Relaxed surfaces of ZrSe2 (P-3m1)

Miller indices refer to the conventional cell with roughly a = 3.8 Å, c = 6.4 Å. A slab's termination, or an adsorbate's site, needn't be the most stable one. Unless it was free, the lattice is the bulk crystal's, which may come from another functional.

A (0001) slab (4 Se and 2 Zr atoms), relaxed in r2SCAN+rVV10:
6
Lattice="3.7962 0 0 -1.8981 3.2876 0 0 0 24.3945" pbc="T T F"
Se 1.898 1.096 7.533
Zr 0 0 9.094
Se 0 2.192 10.658
Se 1.898 1.096 13.737
Zr 0 0 15.3
Se 0 2.192 16.862
